Relaxed structures from a DFT study of gaseous Pt(MeCp)Me; name: methyl(methylcyclopentadienyl)platinum

They can include metastable forms and fragments. An ion may have rearranged or come apart. Learned potentials proposed many of the starting structures.

The neutral form of Pt(MeCp)Me (7 C, 10 H and 1 Pt atoms, singlet), relaxed in ωB97X-D3(BJ):
18
pbc="F F F"
Pt -0.005 -1.088 -0.74
C -1.452 -0.317 0.642
C -0.232 0.5 0.574
C 0.746 0.688 1.698
C -0.476 1.527 -0.479
C -1.605 1.173 -1.152
C -2.148 -0.056 -0.546
H -1.72 -1.017 1.434
H 1.736 0.967 1.309
H 0.401 1.493 2.369
H 0.854 -0.235 2.285
H 0.205 2.348 -0.708
H -2.008 1.653 -2.045
H -3.069 -0.548 -0.858
C 1.924 -1.66 -0.892
H 2.625 -0.849 -1.149
H 1.919 -2.387 -1.736
H 2.304 -2.194 -0.007

The cation of Pt(MeCp)Me (7 C, 10 H and 1 Pt atoms, charge +1, doublet), relaxed in ωB97X-D3(BJ):
18
pbc="F F F"
Pt -0.057 -0.94 -0.827
C -1.557 -0.202 0.799
C -0.277 0.475 0.736
C 0.705 0.641 1.847
C -0.237 1.155 -0.569
C -1.476 0.89 -1.242
C -2.235 0.006 -0.424
H -1.897 -0.821 1.63
H 1.715 0.835 1.462
H 0.4 1.505 2.461
H 0.727 -0.247 2.494
H 0.552 1.831 -0.902
H -1.745 1.236 -2.241
H -3.193 -0.437 -0.698
C 1.884 -1.394 -1.078
H 2.579 -0.545 -1.026
H 1.939 -1.839 -2.092
H 2.173 -2.151 -0.328

The anion of Pt(MeCp)Me (7 C, 10 H and 1 Pt atoms, charge -1, doublet), relaxed in ωB97X-D3(BJ):
18
pbc="F F F"
Pt 0.164 -1.179 -0.847
C -1.248 -0.324 0.604
C -0.402 0.804 0.893
C 0.426 0.973 2.136
C -0.556 1.744 -0.157
C -1.427 1.205 -1.118
C -1.855 -0.092 -0.675
H -1.531 -1.096 1.325
H 1.304 1.613 1.946
H -0.152 1.439 2.958
H 0.796 0 2.496
H 0.011 2.674 -0.255
H -1.687 1.66 -2.078
H -2.665 -0.675 -1.116
C 1.948 -2.046 -1.431
H 2.766 -1.314 -1.577
H 1.805 -2.579 -2.395
H 2.303 -2.806 -0.707
